Relaxed surfaces of SrRhO3 (Pnma)

Miller indices refer to the conventional cell with roughly a = 5.6 Å, b = 7.9 Å, c = 5.6 Å. A slab's termination, or an adsorbate's site, needn't be the most stable one. Unless it was free, the lattice is the bulk crystal's, which may come from another functional.

A (100) slab (24 O, 8 Rh and 8 Sr atoms, net moment 8 μB), relaxed in r2SCAN:
40
Lattice="5.5533 0 0 0 7.8519 0 0 0 26.078" pbc="T T F"
O 1.62 4.017 7.828
O 1.62 7.761 7.828
O 5.253 5.889 8.641
Sr 2.738 1.963 8.728
O 0.084 1.963 8.853
Rh 0.154 3.987 8.939
Rh 0.154 7.79 8.939
Sr 2.774 5.889 9.033
O 3.934 0.149 9.938
O 3.934 3.777 9.938
O 1.115 4.315 10.581
O 1.115 7.463 10.581
O 2.408 1.963 11.431
Sr 5.486 1.963 11.459
Rh 2.783 3.944 11.599
Rh 2.783 7.834 11.599
O 3.187 5.889 11.663
Sr 0.02 5.889 12.047
O 4.415 0.253 12.786
O 4.415 3.673 12.786
O 1.638 4.179 13.292
O 1.638 7.599 13.292
Sr 2.796 1.963 14.031
O 0.41 1.963 14.415
Rh 0.006 0.018 14.479
Rh 0.006 3.908 14.479
Sr 2.709 5.889 14.619
O 5.185 5.889 14.647
O 3.891 0.389 15.497
O 3.891 3.537 15.497
O 1.157 4.075 16.14
O 1.157 7.703 16.14
Sr 5.551 1.963 17.045
Rh 2.931 0.062 17.139
Rh 2.931 3.864 17.139
O 2.86 5.889 17.225
O 2.477 1.963 17.437
Sr 5.514 5.889 17.35
O 4.396 0.091 18.25
O 4.396 3.835 18.25

A (100) slab with H added as an adsorbate (1 H, 48 O, 16 Rh and 16 Sr atoms, net moment 15 μB), relaxed in r2SCAN with the first 40 atoms held:
81
Lattice="5.5533 7.8519 0 -5.5533 7.8519 0 0 0 26.078" pbc="T T F"
O 1.62 4.017 6.578
O -3.934 7.761 6.578
O 1.62 7.761 6.578
O 1.62 11.869 6.578
O -0.3 5.889 7.391
O -0.3 13.741 7.391
Sr -2.816 9.815 7.478
Sr 2.738 9.815 7.478
O 0.084 1.963 7.603
O 0.084 9.815 7.603
Rh 0.154 3.987 7.689
Rh -5.399 7.79 7.689
Rh 0.154 7.79 7.689
Rh 0.154 11.839 7.689
Sr -2.779 5.889 7.783
Sr 2.774 5.889 7.783
O -1.619 3.777 8.688
O -1.619 8.001 8.688
O 3.934 8.001 8.688
O -1.619 11.629 8.688
O 1.115 4.315 9.331
O -4.439 7.463 9.331
O 1.115 7.463 9.331
O 1.115 12.166 9.331
Sr -0.067 1.963 10.209
O -3.145 9.815 10.181
Sr -0.067 9.815 10.209
O 2.408 9.815 10.181
Rh -2.77 3.944 10.349
Rh 2.783 3.944 10.349
Rh -2.77 7.834 10.349
Rh 2.783 7.834 10.349
O -2.367 5.889 10.413
O 3.187 5.889 10.413
Sr 0.02 5.889 10.797
Sr 0.02 13.741 10.797
O -1.138 3.673 11.536
O -1.138 8.105 11.536
O 4.415 8.105 11.536
O -1.138 11.525 11.536
O 1.64 4.19 12.043
O -3.905 7.603 12.041
O 1.635 7.594 12.039
O 1.641 12.025 12.042
Sr -2.756 9.823 12.786
Sr 2.81 9.805 12.786
O 0.411 1.969 13.141
Rh 0.014 0.026 13.226
Rh 0.003 3.919 13.224
Rh 0.005 7.873 13.219
O 0.425 9.814 13.178
Rh 0.005 11.759 13.223
Sr -2.852 5.885 13.374
O -0.386 5.892 13.39
Sr 2.709 5.896 13.38
O -0.36 13.744 13.396
O -1.639 3.493 14.281
O 3.895 8.201 14.257
O -1.653 8.261 14.256
O -1.655 11.393 14.261
O 1.158 4.104 14.885
O -4.391 7.727 14.886
O 1.121 7.692 14.906
O 1.169 11.926 14.883
Sr 0.012 1.994 15.748
Sr -0.023 9.826 15.789
Rh -2.635 3.845 15.908
Rh -2.624 7.927 15.892
Rh 2.858 7.919 15.866
Rh -2.62 11.753 15.902
O -2.693 5.897 15.962
O 2.869 5.909 16.035
Sr -0.042 13.748 16.043
Sr -0.083 5.883 16.091
O -3.071 9.835 16.186
O 2.466 9.805 16.235
O -1.172 3.832 17.028
O -1.17 7.952 17.018
O -1.145 11.703 17.007
O 4.537 7.982 17.094
H 4.211 8.211 17.968

A (100) slab with CO added as an adsorbate (1 C, 49 O, 16 Rh and 16 Sr atoms, net moment 14 μB), relaxed in r2SCAN with the first 40 atoms held:
82
Lattice="5.5533 7.8519 0 -5.5533 7.8519 0 0 0 26.078" pbc="T T F"
O 1.62 4.017 6.578
O -3.934 7.761 6.578
O 1.62 7.761 6.578
O 1.62 11.869 6.578
O -0.3 5.889 7.391
O -0.3 13.741 7.391
Sr -2.816 9.815 7.478
Sr 2.738 9.815 7.478
O 0.084 1.963 7.603
O 0.084 9.815 7.603
Rh 0.154 3.987 7.689
Rh -5.399 7.79 7.689
Rh 0.154 7.79 7.689
Rh 0.154 11.839 7.689
Sr -2.779 5.889 7.783
Sr 2.774 5.889 7.783
O -1.619 3.777 8.688
O -1.619 8.001 8.688
O 3.934 8.001 8.688
O -1.619 11.629 8.688
O 1.115 4.315 9.331
O -4.439 7.463 9.331
O 1.115 7.463 9.331
O 1.115 12.166 9.331
Sr -0.067 1.963 10.209
O -3.145 9.815 10.181
Sr -0.067 9.815 10.209
O 2.408 9.815 10.181
Rh -2.77 3.944 10.349
Rh 2.783 3.944 10.349
Rh -2.77 7.834 10.349
Rh 2.783 7.834 10.349
O -2.367 5.889 10.413
O 3.187 5.889 10.413
Sr 0.02 5.889 10.797
Sr 0.02 13.741 10.797
O -1.138 3.673 11.536
O -1.138 8.105 11.536
O 4.415 8.105 11.536
O -1.138 11.525 11.536
O 1.649 4.17 12.05
O 1.617 7.594 12.029
O 1.621 12.025 12.028
O -3.891 7.608 12.052
Sr -2.739 9.816 12.777
Sr 2.815 9.81 12.779
O 0.432 9.833 13.114
Rh 0.02 3.91 13.239
Rh -5.544 7.858 13.207
Rh -0.009 7.903 13.238
Rh -0.015 11.766 13.224
O 0.442 1.955 13.284
Sr -2.843 5.831 13.331
O -0.386 5.914 13.424
Sr 2.686 5.923 13.359
O -0.408 13.732 13.359
O -1.656 3.554 14.237
O 3.846 8.146 14.198
O -1.628 11.346 14.316
O -1.52 8.452 14.399
O -4.41 7.609 14.838
O 1.198 4.113 14.916
O 1.124 7.738 14.916
O 1.168 11.971 14.873
Sr 0.086 9.893 15.743
Sr 0.048 1.981 15.828
Rh -2.702 7.786 15.794
Rh -2.583 3.877 15.899
Rh 2.97 7.951 15.906
Rh -2.571 11.898 15.917
O -2.645 5.859 16.063
Sr -0.026 5.903 16.081
O 2.815 5.968 16.08
O 2.533 9.827 16.185
Sr -0.008 13.76 16.156
O -2.92 9.745 16.514
O -1.082 3.841 16.978
O 4.49 7.975 16.973
O -1.101 11.759 17.016
O -1.391 8.348 17.323
C -2.213 9.343 17.663
O -2.39 9.819 18.742

A (100) slab (48 O, 16 Rh and 16 Sr atoms, net moment 16 μB), relaxed in r2SCAN with the first 40 atoms held:
80
Lattice="5.5533 7.8519 0 -5.5533 7.8519 0 0 0 26.078" pbc="T T F"
O 1.62 4.017 6.578
O -3.934 7.761 6.578
O 1.62 7.761 6.578
O 1.62 11.869 6.578
O -0.3 5.889 7.391
O -0.3 13.741 7.391
Sr -2.816 9.815 7.478
Sr 2.738 9.815 7.478
O 0.084 1.963 7.603
O 0.084 9.815 7.603
Rh 0.154 3.987 7.689
Rh -5.399 7.79 7.689
Rh 0.154 7.79 7.689
Rh 0.154 11.839 7.689
Sr -2.779 5.889 7.783
Sr 2.774 5.889 7.783
O -1.619 3.777 8.688
O -1.619 8.001 8.688
O 3.934 8.001 8.688
O -1.619 11.629 8.688
O 1.115 4.315 9.331
O -4.439 7.463 9.331
O 1.115 7.463 9.331
O 1.115 12.166 9.331
Sr -0.067 1.963 10.209
O -3.145 9.815 10.181
Sr -0.067 9.815 10.209
O 2.408 9.815 10.181
Rh -2.77 3.944 10.349
Rh 2.783 3.944 10.349
Rh -2.77 7.834 10.349
Rh 2.783 7.834 10.349
O -2.367 5.889 10.413
O 3.187 5.889 10.413
Sr 0.02 5.889 10.797
Sr 0.02 13.741 10.797
O -1.138 3.673 11.536
O -1.138 8.105 11.536
O 4.415 8.105 11.536
O -1.138 11.525 11.536
O 1.638 4.182 12.041
O -3.912 7.602 12.043
O 1.635 7.598 12.04
O 1.64 12.03 12.043
Sr -2.758 9.818 12.782
Sr 2.797 9.813 12.781
Rh 0.006 0.019 13.229
O 0.409 1.964 13.166
Rh 0.005 3.911 13.229
Rh 0.006 7.871 13.229
O 0.411 9.817 13.166
Rh 0.006 11.762 13.228
Sr -2.846 5.89 13.368
O -0.374 5.891 13.398
Sr 2.708 5.893 13.372
O -0.366 13.742 13.396
O 3.878 8.221 14.237
O -1.663 11.396 14.245
O -1.654 3.523 14.254
O -1.651 8.259 14.255
O 1.157 4.082 14.89
O -4.389 7.706 14.884
O 1.149 7.704 14.896
O 1.16 11.929 14.89
Sr -0.003 1.965 15.795
Sr 0.003 9.818 15.794
Rh -2.621 3.868 15.889
Rh -2.623 7.917 15.887
Rh 2.933 7.916 15.894
Rh -2.623 11.72 15.888
O -2.691 5.893 15.977
O 2.861 5.892 15.981
Sr -0.04 5.894 16.103
Sr -0.042 13.744 16.102
O -3.081 9.82 16.185
O 2.48 9.814 16.191
O -1.158 3.84 17.002
O 4.411 7.945 16.995
O -1.168 7.952 17.005
O -1.157 11.687 16.998

A (100) slab (24 O, 8 Rh and 8 Sr atoms, net moment 7.8 μB), relaxed in RPBE:
40
Lattice="5.6472 0 0 0 7.9881 0 0 0 26.3165" pbc="T T F"
O 1.167 4.105 7.828
O 1.167 7.878 7.828
Sr 0.039 1.997 8.651
O 3.122 5.991 8.671
O 2.711 1.997 8.823
Rh 2.647 4.062 8.973
Sr 5.608 5.991 9.013
Rh 2.647 7.92 8.973
O 4.492 0.207 9.965
O 4.492 3.787 9.965
O 1.713 4.345 10.677
O 1.713 7.638 10.677
Sr 2.934 1.997 11.462
O 0.425 1.997 11.614
O 5.203 5.991 11.585
Rh 5.641 4.014 11.68
Rh 5.641 7.968 11.68
Sr 2.814 5.991 12.146
O 3.973 0.29 12.881
O 3.973 3.704 12.881
O 1.15 4.284 13.435
O 1.15 7.698 13.435
Sr 5.638 1.997 14.17
Rh 2.818 0.02 14.636
Rh 2.818 3.974 14.636
O 2.379 1.997 14.731
O 3.248 5.991 14.703
Sr 0.11 5.991 14.854
O 4.537 0.35 15.639
O 4.537 3.644 15.639
O 1.669 4.201 16.352
O 1.669 7.781 16.352
Rh 5.47 0.068 17.343
Sr 2.784 1.997 17.303
Rh 5.47 3.926 17.343
O 5.534 5.991 17.494
O 0.298 1.997 17.645
Sr 2.863 5.991 17.666
O 3.991 0.111 18.489
O 3.991 3.883 18.489

A (100) slab with H added as an adsorbate (1 H, 24 O, 8 Rh and 8 Sr atoms, net moment 6.5 μB), relaxed in RPBE with the first 28 atoms held:
41
Lattice="5.6472 0 0 0 7.9881 0 0 0 26.3165" pbc="T T F"
O 1.167 4.105 6.578
O 1.167 7.878 6.578
Sr 0.039 1.997 7.401
O 3.122 5.991 7.421
O 2.711 1.997 7.573
Rh 2.647 4.062 7.723
Rh 2.647 7.92 7.723
Sr 5.608 5.991 7.763
O 4.492 0.207 8.715
O 4.492 3.787 8.715
O 1.713 4.345 9.427
O 1.713 7.638 9.427
Sr 2.934 1.997 10.212
O 5.203 5.991 10.335
O 0.425 1.997 10.364
Rh 5.641 4.014 10.43
Rh 5.641 7.968 10.43
Sr 2.814 5.991 10.896
O 3.973 0.29 11.631
O 3.973 3.704 11.631
O 1.15 4.284 12.185
O 1.15 7.698 12.185
Sr 5.638 1.997 12.92
Rh 2.818 0.02 13.386
Rh 2.818 3.974 13.386
O 2.379 1.997 13.481
O 3.248 5.991 13.453
Sr 0.11 5.991 13.604
O 4.535 0.348 14.413
O 4.533 3.627 14.422
O 1.675 4.209 15.102
O 1.704 7.792 15.122
Sr 2.822 2.044 15.996
Rh 5.579 0.07 16.068
Rh 5.503 3.92 16.133
Sr 2.931 5.966 16.336
O 5.534 6.016 16.281
O 0.323 1.991 16.457
O 4.009 3.89 17.277
O 3.882 0.144 17.358
H 4.255 0.379 18.222

A (100) slab with OH added as an adsorbate (1 H, 25 O, 8 Rh and 8 Sr atoms, net moment 8.8 μB), relaxed in RPBE with the first 28 atoms held:
42
Lattice="5.6472 0 0 0 7.9881 0 0 0 26.3165" pbc="T T F"
O 1.167 4.105 6.578
O 1.167 7.878 6.578
Sr 0.039 1.997 7.401
O 3.122 5.991 7.421
O 2.711 1.997 7.573
Rh 2.647 4.062 7.723
Rh 2.647 7.92 7.723
Sr 5.608 5.991 7.763
O 4.492 0.207 8.715
O 4.492 3.787 8.715
O 1.713 4.345 9.427
O 1.713 7.638 9.427
Sr 2.934 1.997 10.212
O 5.203 5.991 10.335
O 0.425 1.997 10.364
Rh 5.641 4.014 10.43
Rh 5.641 7.968 10.43
Sr 2.814 5.991 10.896
O 3.973 0.29 11.631
O 3.973 3.704 11.631
O 1.15 4.284 12.185
O 1.15 7.698 12.185
Sr 5.638 1.997 12.92
Rh 2.818 0.02 13.386
Rh 2.818 3.974 13.386
O 2.379 1.997 13.481
O 3.248 5.991 13.453
Sr 0.11 5.991 13.604
O 4.547 3.673 14.347
O 4.464 0.432 14.521
O 1.662 7.728 15.035
O 1.674 4.224 15.12
Rh 5.466 3.916 16.049
O 5.28 5.964 16.041
Rh 5.589 0.047 16.153
Sr 2.806 1.878 16.167
O 0.347 2.029 16.32
Sr 2.825 6.037 16.586
O 4.02 3.833 17.229
O 4.186 0.12 17.353
O 1.296 7.779 17.693
H 0.757 7.908 18.49
